Relaxed surfaces of ZrMnFe (Amm2)

Miller indices refer to the conventional cell with roughly a = 8.0 Å, b = 4.9 Å, c = 8.5 Å. A slab's termination, or an adsorbate's site, needn't be the most stable one. Unless it was free, the lattice is the bulk crystal's, which may come from another functional.

A (011) slab (24 Fe, 24 Mn and 24 Zr atoms), relaxed in PBEsol with the first 24 atoms held:
72
Lattice="8.0867 0 0 0 9.6436 0 0 0 26.2511" pbc="T T F"
Zr 1.504 2.352 11.714
Zr 6.583 2.352 11.714
Mn 0 4.764 11.708
Zr 1.504 7.174 11.714
Zr 6.583 7.174 11.714
Mn 0 9.586 11.708
Fe 4.043 1.174 12.429
Mn 4.043 3.542 12.411
Fe 4.043 5.996 12.429
Mn 4.043 8.364 12.411
Fe 2.025 4.744 13.116
Fe 6.062 4.744 13.116
Fe 2.025 9.565 13.116
Fe 6.062 9.565 13.116
Mn 0 1.166 13.845
Mn 0 3.525 13.822
Mn 0 5.987 13.845
Mn 0 8.347 13.822
Zr 2.553 2.327 14.526
Zr 5.533 2.327 14.526
Fe 4.043 4.756 14.544
Zr 2.553 7.148 14.526
Zr 5.533 7.148 14.526
Fe 4.043 9.578 14.544
Mn 0 2.367 7.474
Zr 1.551 4.768 7.526
Zr 6.536 4.768 7.526
Mn 0 7.189 7.474
Zr 1.551 9.59 7.526
Zr 6.536 9.59 7.526
Mn 4.043 1.158 8.256
Mn 4.043 5.98 8.256
Fe 4.043 3.618 8.357
Fe 4.043 8.44 8.357
Fe 2.005 2.384 8.876
Fe 6.081 2.384 8.876
Fe 2.005 7.205 8.876
Fe 6.081 7.205 8.876
Mn 0 1.136 9.584
Mn 0 3.626 9.608
Mn 0 5.958 9.584
Mn 0 8.448 9.608
Zr 2.537 4.798 10.329
Zr 5.55 4.798 10.329
Zr 2.537 9.619 10.329
Zr 5.55 9.619 10.329
Fe 4.043 2.387 10.364
Fe 4.043 7.209 10.364
Mn 0 2.304 15.869
Zr 1.525 4.715 15.905
Zr 6.562 4.715 15.905
Mn 0 7.126 15.869
Zr 1.525 9.537 15.905
Zr 6.562 9.537 15.905
Mn 4.043 1.05 16.667
Fe 4.043 3.565 16.657
Mn 4.043 5.872 16.667
Fe 4.043 8.387 16.657
Fe 2.008 2.278 17.37
Fe 6.078 2.278 17.37
Fe 2.008 7.099 17.37
Fe 6.078 7.099 17.37
Mn 0 3.565 17.947
Mn 0 8.387 17.947
Mn 0 1.034 17.952
Mn 0 5.856 17.952
Fe 4.043 2.271 18.577
Fe 4.043 7.092 18.577
Zr 2.497 4.676 18.728
Zr 5.59 4.676 18.728
Zr 2.497 9.498 18.728
Zr 5.59 9.498 18.728

A (213) slab (40 Fe, 40 Mn and 40 Zr atoms, net moment 4.1 μB), relaxed in PBEsol with the first 36 atoms held:
120
Lattice="12.5855 0 0 1.4159 12.5914 0 0 0 25.3782" pbc="T T F"
Zr 12.728 2.123 10.887
Zr 4.573 4.23 10.87
Zr 7.143 8.418 10.887
Zr 11.574 10.526 10.87
Mn 6.396 0.23 11.641
Mn 0.811 6.526 11.641
Fe 8.997 4.414 11.666
Fe 3.412 10.71 11.666
Zr 10.813 0.424 12.413
Zr 2.641 2.516 12.41
Zr 5.228 6.72 12.413
Zr 9.641 8.811 12.41
Fe 1.046 0.124 12.707
Mn 5.455 2.216 12.671
Mn 10.812 3.27 12.67
Fe 6.74 4.321 12.673
Fe 13.029 4.317 12.676
Mn 2.698 5.364 12.716
Fe 8.047 6.42 12.707
Mn 12.456 8.511 12.671
Mn 5.227 9.566 12.67
Fe 7.444 10.613 12.676
Fe 13.741 10.617 12.673
Mn 9.698 11.66 12.716
Zr 8.268 1.925 12.941
Zr 2.683 8.221 12.941
Zr 10.838 6.114 12.958
Zr 5.253 12.409 12.958
Fe 12.691 2.11 13.737
Mn 4.506 4.221 13.712
Fe 7.107 8.405 13.737
Mn 11.506 10.517 13.712
Zr 6.335 0.211 14.481
Zr 8.923 4.415 14.484
Zr 0.75 6.507 14.481
Zr 3.338 10.711 14.484
Mn 11.652 4.557 7.592
Fe 1.396 9.074 7.743
Zr 0.547 0.892 8.184
Zr 3.433 4.959 8.219
Zr 7.693 7.13 8.238
Zr 10.544 11.187 8.194
Mn 3.559 0.567 8.486
Mn 9.103 1.513 8.476
Mn 10.58 6.742 8.545
Mn 3.391 7.872 8.495
Fe 11.308 2.632 8.731
Fe 4.906 2.679 8.736
Mn 0.965 3.658 8.737
Zr 9.022 4.419 8.744
Fe 6.227 4.706 8.73
Zr 0.825 6.514 8.711
Fe 5.71 8.937 8.74
Fe 11.895 8.927 8.677
Fe 13.251 11 8.689
Zr 6.479 0.229 8.764
Mn 7.989 9.966 8.784
Zr 3.409 10.73 8.775
Mn 2.651 2.521 9.518
Mn 9.656 8.774 9.492
Fe 10.872 0.391 9.595
Fe 5.267 6.701 9.576
Zr 5.91 11.158 10.347
Zr 7.16 2.698 10.351
Zr 11.491 4.841 10.369
Zr 1.557 8.978 10.375
Fe 2.281 0.338 10.546
Fe 8.616 0.29 10.567
Mn 4.594 1.376 10.633
Mn 1.754 4.545 10.595
Mn 7.13 5.568 10.574
Fe 3.03 6.588 10.56
Fe 9.28 6.616 10.57
Fe 4.334 8.726 10.637
Mn 8.753 10.836 10.576
Mn 1.559 11.872 10.594
Fe 9.907 2.415 10.656
Mn 11.583 7.653 10.654
Mn 3.581 6.196 14.71
Mn 8.935 7.273 14.725
Mn 10.571 12.502 14.712
Mn 1.898 0.963 14.76
Fe 4.185 2.013 14.79
Fe 10.434 2.062 14.781
Mn 6.354 3.068 14.764
Fe 11.734 4.082 14.801
Fe 4.873 8.336 14.795
Fe 11.182 8.323 14.785
Mn 13.361 9.372 14.789
Fe 6.159 10.362 14.784
Zr 1.969 3.792 15.008
Zr 6.374 5.94 14.975
Zr 8.984 10.088 14.978
Zr 13.34 12.239 15.001
Mn 8.228 1.944 15.847
Mn 2.691 8.224 15.849
Fe 10.862 6.118 15.864
Fe 5.276 12.357 15.853
Zr 12.624 2.093 16.58
Mn 7.254 3.838 16.613
Zr 4.447 4.18 16.614
Fe 2.256 6.041 16.616
Zr 7.14 8.395 16.636
Mn 1.733 10.046 16.559
Zr 11.48 10.509 16.629
Fe 2.985 12.211 16.588
Fe 2.954 1.739 16.707
Fe 8.604 5.982 16.657
Mn 7.086 11.221 16.715
Fe 9.252 12.262 16.679
Mn 12.66 4.928 16.77
Fe 9.946 8.155 16.791
Mn 10.034 0.836 16.869
Mn 4.592 7.018 16.857
Zr 5.805 1.454 17.149
Zr 12.721 7.754 17.139
Zr 4.54 9.935 17.129
Zr 10.018 3.738 17.152
Fe 8.969 10.206 17.715
Mn 6.453 5.809 17.751

A (311) slab (40 Fe, 40 Mn and 40 Zr atoms), relaxed in PBEsol with the first 38 atoms held:
120
Lattice="9.6436 0 0 2.2435 14.9909 0 0 0 26.1486" pbc="T T F"
Zr 2.327 2.924 11.015
Zr 7.148 2.924 11.015
Mn 2.186 14.165 11.644
Mn 7.008 14.165 11.644
Fe 4.632 10.715 11.839
Fe 9.454 10.715 11.839
Fe 2.289 7.286 12.039
Fe 7.111 7.286 12.039
Zr 4.707 3.533 12.651
Zr 9.529 3.533 12.651
Mn 1.166 0.974 12.798
Mn 3.525 0.954 12.785
Mn 5.987 0.974 12.798
Mn 8.347 0.954 12.785
Zr 4.596 13.359 12.914
Zr 9.417 13.359 12.914
Fe 2.277 4.995 12.969
Fe 7.099 4.995 12.969
Zr 2.215 11.617 13.045
Zr 7.037 11.617 13.045
Mn 3.431 9.033 13.159
Fe 5.884 9.048 13.169
Mn 8.252 9.033 13.159
Fe 10.706 9.048 13.169
Zr 4.682 6.467 13.284
Zr 9.504 6.467 13.284
Mn 2.298 2.717 13.914
Mn 7.119 2.717 13.914
Fe 2.165 14.258 14.109
Fe 6.987 14.258 14.109
Fe 4.644 10.829 14.309
Fe 9.466 10.829 14.309
Zr 2.24 7.076 14.921
Zr 7.062 7.076 14.921
Mn 1.058 4.497 15.055
Mn 3.521 4.516 15.067
Mn 5.88 4.497 15.055
Mn 8.343 4.516 15.067
Fe 2.275 0.132 7.677
Fe 7.097 0.132 7.677
Zr 2.213 11.396 8.038
Zr 7.035 11.396 8.038
Mn 3.51 8.917 8.342
Mn 8.332 8.917 8.342
Zr 4.699 6.34 8.439
Zr 9.52 6.34 8.439
Mn 5.853 8.89 8.359
Mn 10.675 8.89 8.359
Zr 2.33 4.434 8.514
Zr 7.151 4.434 8.514
Fe 4.605 12.91 8.512
Fe 9.427 12.91 8.512
Mn 3.583 1.937 8.646
Mn 8.405 1.937 8.646
Zr 2.172 14.36 8.679
Zr 6.993 14.36 8.679
Fe 1.18 1.942 8.79
Fe 6.002 1.942 8.79
Mn 4.621 10.691 9.365
Mn 9.443 10.691 9.365
Fe 2.263 7.156 9.504
Fe 7.084 7.156 9.504
Fe 4.751 3.772 9.681
Fe 9.573 3.772 9.681
Zr 4.581 14.96 10.402
Zr 9.403 14.96 10.402
Mn 3.364 12.403 10.502
Mn 5.874 12.419 10.518
Mn 8.186 12.403 10.502
Mn 10.696 12.419 10.518
Zr 2.226 9.846 10.647
Zr 7.048 9.846 10.647
Fe 4.738 1.423 10.728
Fe 9.56 1.423 10.728
Mn 1.079 5.502 10.84
Mn 5.901 5.502 10.84
Zr 4.671 8.089 10.802
Zr 9.492 8.089 10.802
Fe 3.513 5.514 10.864
Fe 8.335 5.514 10.864
Zr 4.711 1.913 15.181
Zr 9.533 1.913 15.181
Fe 4.646 8.553 15.23
Fe 9.468 8.553 15.23
Zr 2.332 0.158 15.297
Zr 7.154 0.158 15.297
Fe 3.457 12.608 15.443
Mn 5.786 12.593 15.438
Fe 8.279 12.608 15.443
Mn 10.607 12.593 15.438
Zr 2.218 10.034 15.542
Zr 7.04 10.034 15.542
Mn 4.658 6.227 16.157
Mn 9.48 6.227 16.157
Fe 2.269 2.854 16.42
Fe 7.091 2.854 16.42
Fe 2.226 14.347 16.606
Fe 7.047 14.347 16.606
Mn 3.407 8.068 17.226
Mn 8.229 8.068 17.226
Zr 4.584 10.659 17.211
Zr 9.406 10.659 17.211
Mn 5.91 8.099 17.296
Mn 10.732 8.099 17.296
Fe 2.15 12.109 17.394
Fe 6.972 12.109 17.394
Fe 3.497 1.106 17.528
Fe 8.318 1.106 17.528
Zr 4.671 3.704 17.538
Zr 9.493 3.704 17.538
Zr 2.257 5.545 17.51
Zr 7.079 5.545 17.51
Mn 1.094 1.141 17.657
Mn 5.916 1.141 17.657
Zr 4.639 13.634 17.878
Zr 9.461 13.634 17.878
Fe 4.694 6.395 18.412
Fe 9.516 6.395 18.412
Mn 2.142 9.884 18.42
Mn 6.964 9.884 18.42

A (001) slab (16 Fe, 16 Mn and 16 Zr atoms, net moment 0.3 μB), relaxed in PBEsol with the first 18 atoms held:
48
Lattice="4.8773 0 0 0 8.0867 0 0 0 30.3136" pbc="T T F"
Mn 1.213 0 12.358
Mn 3.664 0 12.358
Fe 2.439 2.025 13.052
Fe 2.439 6.062 13.052
Fe 1.213 4.043 13.785
Fe 3.664 4.043 13.785
Zr 0 1.504 14.44
Zr 0 6.583 14.44
Mn 2.439 0 14.494
Zr 2.439 2.553 15.84
Mn 0 4.043 15.819
Zr 2.439 5.533 15.84
Mn 1.225 0 16.518
Mn 3.652 0 16.518
Fe 0 2.025 17.212
Fe 0 6.062 17.212
Fe 1.225 4.043 17.945
Fe 3.652 4.043 17.945
Mn 0 4.043 7.433
Zr 2.439 2.498 7.497
Zr 2.439 5.588 7.497
Mn 1.236 0 8.289
Mn 3.642 0 8.289
Fe 0 2.029 8.863
Fe 0 6.057 8.863
Fe 1.233 4.043 9.571
Fe 3.645 4.043 9.571
Mn 0 0 10.349
Zr 2.439 1.52 10.287
Zr 2.439 6.567 10.287
Mn 2.439 4.043 11.639
Zr 0 2.564 11.676
Zr 0 5.523 11.676
Zr 2.439 1.492 18.606
Zr 2.439 6.595 18.606
Mn 0 0 18.675
Zr 0 2.527 19.989
Mn 2.439 4.043 19.959
Zr 0 5.56 19.989
Mn 1.207 0 20.718
Mn 3.67 0 20.718
Fe 2.439 2.016 21.423
Fe 2.439 6.071 21.423
Fe 1.193 4.043 21.992
Fe 3.684 4.043 21.992
Zr 0 1.564 22.784
Zr 0 6.523 22.784
Mn 2.439 0 22.854

A (211) slab (32 Fe, 32 Mn and 32 Zr atoms), relaxed in PBEsol with the first 36 atoms held:
96
Lattice="9.6436 0 0 4.7102 11.6709 0 0 0 26.4514" pbc="T T F"
Zr 7.062 10.142 11.162
Zr 11.884 10.142 11.162
Fe 4.756 2.271 11.292
Fe 9.578 2.271 11.292
Fe 7.099 5.674 11.763
Fe 11.921 5.674 11.763
Fe 9.454 11.514 11.758
Fe 14.276 11.514 11.758
Mn 4.653 9.096 12.242
Mn 9.475 9.096 12.242
Zr 2.327 1.226 12.354
Zr 7.148 1.226 12.354
Fe 3.529 3.781 12.742
Mn 5.897 3.768 12.73
Fe 8.351 3.781 12.742
Mn 10.719 3.768 12.73
Zr 4.682 6.324 13.121
Zr 9.504 6.324 13.121
Zr 7.062 8.058 13.331
Zr 11.884 8.058 13.331
Mn 5.876 10.637 13.723
Mn 8.235 10.62 13.707
Mn 10.698 10.637 13.723
Mn 13.057 10.62 13.707
Zr 4.707 1.505 14.078
Zr 9.529 1.505 14.078
Fe 2.289 5.305 14.207
Fe 7.111 5.305 14.207
Fe 2.277 2.877 14.673
Fe 7.099 2.877 14.673
Fe 4.632 8.708 14.678
Fe 9.454 8.708 14.678
Mn 2.298 0.459 15.158
Mn 7.119 0.459 15.158
Zr 4.682 4.26 15.269
Zr 9.504 4.26 15.269
Zr 2.132 1.754 7.694
Zr 6.953 1.754 7.694
Mn 3.501 4.411 7.971
Mn 8.323 4.411 7.971
Mn 5.987 4.481 7.977
Mn 10.809 4.481 7.977
Zr 4.648 7.06 8.192
Zr 9.47 7.06 8.192
Fe 7.146 10.807 8.572
Fe 11.968 10.807 8.572
Fe 4.672 2.629 8.881
Fe 9.493 2.629 8.881
Fe 7.078 8.431 8.937
Fe 11.9 8.431 8.937
Mn 7.081 6.072 9.326
Mn 11.903 6.072 9.326
Zr 4.705 9.917 9.33
Zr 9.527 9.917 9.33
Fe 1.155 0.739 9.821
Mn 3.6 0.735 9.787
Fe 5.976 0.739 9.821
Mn 8.422 0.735 9.787
Zr 2.317 3.274 10.229
Zr 7.139 3.274 10.229
Zr 4.688 5.047 10.425
Zr 9.51 5.047 10.425
Mn 3.533 7.614 10.792
Mn 5.849 7.59 10.768
Mn 8.355 7.614 10.792
Mn 10.671 7.59 10.768
Mn 3.413 6.798 15.666
Fe 5.906 6.822 15.678
Mn 8.235 6.798 15.666
Fe 10.728 6.822 15.678
Zr 7.037 9.343 16.012
Zr 11.858 9.343 16.012
Zr 4.594 11.094 16.226
Zr 9.416 11.094 16.226
Mn 1.109 1.973 16.634
Mn 5.93 1.973 16.634
Mn 3.522 2.013 16.683
Mn 8.344 2.013 16.683
Zr 2.223 4.522 17.06
Zr 7.045 4.522 17.06
Fe 4.677 8.322 17.15
Fe 9.499 8.322 17.15
Fe 4.623 5.947 17.482
Fe 9.445 5.947 17.482
Fe 2.241 0.099 17.573
Fe 7.063 0.099 17.573
Mn 4.599 3.587 17.979
Mn 9.421 3.587 17.979
Zr 7.095 7.356 18.237
Zr 11.917 7.356 18.237
Fe 8.174 9.921 18.375
Fe 12.996 9.921 18.375
Mn 5.763 9.91 18.517
Mn 10.584 9.91 18.517
Zr 4.542 0.814 18.797
Zr 9.364 0.814 18.797

A (110) slab (24 Fe, 24 Mn and 24 Zr atoms, net moment 4.3 μB), relaxed in PBEsol with the first 24 atoms held:
72
Lattice="8.3194 0 0 0 9.4437 0 0 0 26.76" pbc="T T F"
Zr 8.316 3.75 11.684
Zr 1.397 8.484 11.676
Fe 3.501 0.943 11.946
Mn 6.234 5.664 11.946
Fe 6.928 8.031 11.949
Fe 7.661 0.949 11.956
Fe 2.769 3.304 11.953
Mn 2.074 5.671 11.956
Zr 5.556 2.851 12.226
Zr 4.156 7.585 12.219
Mn 1.376 1.575 12.995
Mn 0.051 6.297 12.995
Zr 5.556 0.3 13.765
Zr 4.156 5.01 13.772
Fe 3.501 2.208 14.045
Fe 7.661 2.202 14.034
Fe 6.928 4.563 14.041
Mn 2.074 6.924 14.034
Mn 6.234 6.93 14.045
Fe 2.769 9.291 14.038
Zr 1.397 4.111 14.314
Zr 8.316 8.845 14.307
Mn 5.536 2.835 15.083
Mn 4.211 7.557 15.083
Zr 0.069 1.164 7.505
Zr 1.266 5.943 7.471
Mn 6.267 3.101 7.763
Fe 3.336 7.861 7.899
Fe 7.59 7.872 7.93
Zr 5.532 0.312 7.986
Fe 2.701 0.873 7.981
Mn 2.003 3.246 8.043
Zr 4.155 5.097 7.981
Fe 6.946 5.546 7.998
Mn 0.029 3.735 8.779
Mn 1.327 8.476 8.771
Zr 4.195 2.5 9.609
Zr 5.517 7.235 9.602
Fe 6.94 2.021 9.835
Fe 2.753 6.735 9.831
Mn 2.113 4.416 9.859
Mn 6.211 4.413 9.876
Fe 3.504 9.149 9.889
Fe 7.631 9.139 9.868
Zr 1.381 1.587 10.167
Zr 0.008 6.319 10.154
Mn 5.544 0.333 10.879
Mn 4.215 5.056 10.892
Zr 1.372 1.57 15.837
Zr 0.013 6.261 15.843
Fe 3.512 3.465 16.086
Fe 7.647 3.453 16.132
Mn 2.079 8.164 16.12
Mn 6.213 8.187 16.093
Fe 6.941 1.126 16.168
Fe 2.741 5.848 16.171
Zr 4.173 0.665 16.354
Zr 5.522 5.372 16.369
Mn 0.039 8.829 17.225
Mn 1.345 4.111 17.253
Zr 5.538 2.842 17.987
Fe 6.919 7.062 18.029
Zr 4.121 7.541 17.984
Mn 2.021 0.005 18.057
Fe 2.748 2.32 18.068
Fe 3.425 4.723 18.114
Fe 7.616 4.745 18.092
Mn 6.243 0.023 18.223
Zr 0.084 1.993 18.524
Zr 1.282 6.637 18.539
Mn 4.131 0.664 19.132
Mn 5.545 5.412 19.182

A (302) slab (40 Fe, 40 Mn and 40 Zr atoms), relaxed in PBEsol with the first 38 atoms held:
120
Lattice="4.8773 0 0 0 29.7404 0 0 0 26.1214" pbc="T T F"
Mn 1.213 6.148 11.084
Mn 3.664 6.148 11.084
Mn 1.225 21.018 11.084
Mn 3.652 21.018 11.084
Zr 2.439 8.709 11.216
Zr 0 23.58 11.216
Mn 0 12.424 11.835
Mn 2.439 27.294 11.835
Fe 0 0.973 12.024
Fe 2.439 15.843 12.024
Mn 2.439 4.355 12.245
Mn 0 19.225 12.245
Zr 0 8.105 12.858
Zr 2.439 22.975 12.858
Fe 1.225 10.64 12.991
Fe 3.652 10.64 12.991
Fe 1.213 25.51 12.991
Fe 3.664 25.51 12.991
Zr 2.439 13.216 13.097
Zr 0 28.087 13.097
Zr 2.439 0.092 13.216
Fe 2.439 6.666 13.161
Zr 0 14.962 13.216
Fe 0 21.536 13.161
Mn 1.225 2.657 13.346
Mn 3.652 2.657 13.346
Mn 1.213 17.527 13.346
Mn 3.664 17.527 13.346
Zr 0 5.219 13.478
Zr 2.439 20.089 13.478
Mn 2.439 8.933 14.097
Mn 0 23.803 14.097
Fe 0 12.352 14.286
Fe 2.439 27.223 14.286
Mn 0 0.864 14.508
Mn 2.439 15.734 14.508
Zr 2.439 4.614 15.12
Zr 0 19.484 15.12
Fe 0 8.031 7.759
Mn 2.439 11.209 7.824
Fe 2.439 22.901 7.759
Mn 0 26.079 7.824
Zr 2.439 0.28 8.273
Zr 0 15.15 8.273
Zr 0 5.29 8.577
Zr 2.439 7.184 8.632
Zr 2.439 20.16 8.577
Zr 0 22.054 8.632
Fe 1.255 2.757 8.653
Fe 3.622 2.757 8.653
Fe 2.439 13.597 8.698
Fe 1.183 17.627 8.653
Fe 3.694 17.627 8.653
Fe 0 28.467 8.698
Mn 1.199 9.688 8.886
Mn 3.678 9.688 8.886
Zr 0 12.216 8.906
Mn 1.239 24.558 8.886
Mn 3.638 24.558 8.886
Zr 2.439 27.086 8.906
Mn 0 1.003 9.513
Mn 2.439 15.873 9.513
Fe 2.439 4.529 9.738
Fe 0 19.4 9.738
Mn 0 7.784 10.012
Mn 2.439 22.654 10.012
Zr 2.439 11.616 10.615
Zr 0 26.486 10.615
Fe 1.197 14.138 10.71
Fe 3.68 14.138 10.71
Fe 1.242 29.008 10.71
Fe 3.635 29.008 10.71
Zr 2.439 1.819 10.855
Fe 0 10.179 10.92
Zr 0 16.689 10.855
Fe 2.439 25.049 10.92
Zr 0 3.593 10.959
Zr 2.439 18.463 10.959
Fe 1.216 7.154 15.295
Fe 3.661 7.154 15.295
Zr 0 9.729 15.344
Fe 1.222 22.025 15.295
Fe 3.655 22.025 15.295
Zr 2.439 24.599 15.344
Fe 0 3.146 15.381
Fe 2.439 18.016 15.381
Zr 2.439 11.5 15.468
Zr 0 26.37 15.468
Mn 1.243 14.034 15.615
Mn 3.634 14.034 15.615
Mn 1.196 28.904 15.615
Mn 3.682 28.904 15.615
Zr 2.439 1.703 15.736
Zr 0 16.573 15.736
Mn 0 5.476 16.452
Mn 2.439 20.346 16.452
Fe 2.439 8.827 16.6
Fe 0 23.698 16.6
Mn 0 12.269 16.797
Mn 2.439 27.14 16.797
Zr 0 1.138 17.424
Fe 1.221 3.633 17.38
Fe 3.656 3.633 17.38
Zr 2.439 16.008 17.424
Fe 1.217 18.503 17.38
Fe 3.66 18.503 17.38
Fe 0 14.548 17.606
Fe 2.439 29.419 17.606
Zr 2.439 6.065 17.654
Zr 0 7.988 17.696
Mn 1.236 10.552 17.723
Mn 3.641 10.552 17.723
Zr 0 20.935 17.654
Zr 2.439 22.858 17.696
Mn 1.203 25.422 17.723
Mn 3.675 25.422 17.723
Zr 2.439 13.076 18.068
Zr 0 27.946 18.068
Mn 2.439 1.984 18.611
Mn 0 16.854 18.611

A (111) slab (24 Fe, 24 Mn and 24 Zr atoms), relaxed in PBEsol with the first 24 atoms held:
72
Lattice="9.4437 0 0 2.5189 9.3089 0 0 0 25.6602" pbc="T T F"
Zr 3.118 4.033 11.233
Zr 4.378 8.687 11.233
Zr 6.592 0.626 11.867
Mn 3.779 1.358 11.921
Zr 7.852 5.281 11.867
Mn 5.039 6.012 11.921
Fe 1.412 1.977 12.236
Fe 2.672 6.631 12.236
Fe 8.495 2.628 12.571
Zr 5.694 3.336 12.621
Fe 9.754 7.283 12.571
Zr 6.953 7.99 12.621
Zr 10.404 4.59 13.243
Zr 11.663 9.245 13.243
Mn 2.514 0.416 13.797
Mn 3.146 2.796 13.817
Mn 3.773 5.071 13.797
Mn 4.406 7.45 13.817
Fe 4.88 1.038 14.105
Fe 6.14 5.693 14.105
Fe 7.242 1.696 14.428
Mn 7.868 3.98 14.412
Fe 8.501 6.351 14.428
Mn 9.128 8.635 14.412
Zr 4.321 1.213 7.617
Zr 5.581 5.868 7.617
Zr 9.175 2.465 8.195
Mn 6.335 3.2 8.188
Zr 10.434 7.12 8.195
Mn 7.595 7.854 8.188
Fe 3.937 3.836 8.615
Fe 5.196 8.491 8.615
Zr 6.957 0.529 8.929
Fe 1.592 4.457 8.918
Zr 8.217 5.183 8.929
Fe 2.851 9.111 8.918
Zr 2.229 1.801 9.533
Zr 3.488 6.455 9.533
Mn 4.408 -0.001 10.09
Mn 5.031 2.271 10.064
Mn 5.668 4.654 10.09
Mn 6.29 6.925 10.064
Fe 7.41 2.902 10.371
Fe 8.67 7.556 10.371
Mn 9.127 1.192 10.666
Fe 9.756 3.55 10.693
Mn 10.386 5.846 10.666
Fe 11.016 8.204 10.693
Zr 10.008 2.172 14.959
Zr 11.268 6.826 14.959
Zr 5.365 3.403 15.566
Mn 2.524 4.143 15.6
Zr 6.624 8.058 15.566
Mn 3.783 8.797 15.6
Fe 8.318 0.128 15.965
Fe 9.578 4.783 15.965
Fe 6.027 0.75 16.278
Fe 7.287 5.404 16.278
Zr 3.178 1.474 16.408
Zr 4.437 6.129 16.408
Zr 7.893 2.79 17.073
Zr 9.152 7.444 17.073
Mn 1.263 3.18 17.445
Mn 2.523 7.834 17.445
Mn 0.636 0.952 17.465
Mn 1.895 5.606 17.465
Fe 3.613 3.841 17.682
Fe 4.872 8.495 17.682
Fe 5.888 4.453 17.97
Fe 7.148 9.108 17.97
Mn 5.315 2.104 18.09
Mn 6.574 6.758 18.09

A (213) slab (40 Fe, 40 Mn and 40 Zr atoms), relaxed in PBEsol with the first 44 atoms held:
120
Lattice="12.5855 0 0 1.4159 12.5914 0 0 0 24.5992" pbc="T T F"
Fe 8.132 0.743 10.636
Mn 12.541 2.834 10.601
Mn 5.312 3.889 10.6
Fe 1.241 4.939 10.603
Fe 7.53 4.936 10.606
Mn 9.784 5.983 10.645
Fe 2.548 7.038 10.636
Mn 6.957 9.13 10.601
Mn 12.313 10.184 10.6
Fe 1.945 11.231 10.606
Fe 8.242 11.235 10.603
Mn 4.199 12.278 10.645
Zr 10.923 0.436 10.887
Zr 2.769 2.544 10.87
Zr 5.338 6.732 10.887
Zr 9.769 8.839 10.87
Mn 11.592 4.839 11.641
Mn 6.007 11.135 11.641
Fe 7.192 2.728 11.666
Fe 1.607 9.024 11.666
Zr 0.836 0.829 12.41
Zr 3.423 5.033 12.413
Zr 7.837 7.125 12.41
Zr 10.424 11.329 12.413
Mn 3.651 0.529 12.671
Mn 9.007 1.584 12.67
Fe 4.936 2.635 12.673
Fe 11.225 2.631 12.676
Mn 0.893 3.678 12.716
Fe 6.242 4.734 12.707
Mn 10.651 6.825 12.671
Mn 3.422 7.88 12.67
Fe 5.64 8.927 12.676
Fe 11.937 8.93 12.673
Mn 7.894 9.974 12.716
Fe 13.243 11.029 12.707
Zr 6.463 0.239 12.941
Zr 0.878 6.535 12.941
Zr 9.033 4.427 12.958
Zr 3.448 10.723 12.958
Fe 10.887 0.423 13.737
Mn 2.701 2.535 13.712
Fe 5.302 6.719 13.737
Mn 9.702 8.83 13.712
Mn 9.884 2.863 7.603
Mn 4.299 9.159 7.603
Fe 5.176 1.104 7.738
Fe 12.177 7.4 7.738
Zr 1.692 3.269 8.21
Zr 5.775 5.503 8.186
Zr 8.692 9.565 8.21
Zr 12.776 11.799 8.186
Mn 8.78 5.094 8.527
Mn 1.655 6.205 8.474
Mn 3.195 11.389 8.527
Mn 8.655 12.501 8.474
Fe 9.497 0.932 8.727
Fe 3.097 0.979 8.674
Mn 11.759 1.961 8.704
Fe 4.43 3.035 8.683
Zr 11.648 4.833 8.743
Fe 3.913 7.227 8.727
Fe 10.098 7.275 8.674
Mn 6.174 8.256 8.704
Fe 11.431 9.331 8.683
Zr 6.063 11.128 8.743
Zr 7.207 2.772 8.76
Zr 1.622 9.067 8.76
Mn 0.871 0.813 9.508
Mn 7.872 7.109 9.508
Fe 3.463 5.011 9.587
Fe 10.464 11.306 9.587
Zr 5.359 1.012 10.362
Zr 9.702 3.161 10.362
Zr 12.36 7.307 10.362
Zr 4.118 9.456 10.362
Zr 7.135 2.716 14.455
Zr 11.524 4.825 14.465
Zr 1.55 9.011 14.455
Zr 5.939 11.121 14.465
Mn 1.767 4.546 14.717
Mn 7.117 5.568 14.733
Mn 8.768 10.842 14.717
Mn 1.532 11.864 14.733
Fe 2.368 0.336 14.766
Fe 8.646 0.363 14.771
Mn 4.569 1.37 14.777
Fe 9.955 2.391 14.8
Fe 9.369 6.632 14.766
Fe 3.061 6.659 14.771
Mn 11.569 7.666 14.777
Fe 4.37 8.687 14.8
Zr 12.754 2.108 15.003
Zr 4.544 4.24 14.993
Zr 7.169 8.404 15.003
Zr 11.545 10.536 14.993
Mn 6.405 0.332 15.803
Mn 0.821 6.627 15.803
Fe 9.1 4.379 15.851
Fe 3.515 10.675 15.851
Zr 10.868 0.372 16.587
Zr 2.63 2.523 16.601
Fe 6.832 4.291 16.575
Fe 13.031 4.377 16.568
Zr 5.283 6.667 16.587
Zr 9.631 8.819 16.601
Fe 1.247 10.587 16.575
Fe 7.447 10.673 16.568
Fe 1.17 0.089 16.722
Fe 8.171 6.385 16.722
Mn 5.495 2.292 16.766
Mn 10.922 3.229 16.792
Mn 12.495 8.588 16.766
Mn 5.337 9.525 16.792
Mn 2.701 5.438 16.859
Mn 9.702 11.733 16.859
Zr 8.324 1.993 17.097
Zr 10.93 6.105 17.087
Zr 2.739 8.289 17.097
Zr 5.345 12.4 17.087
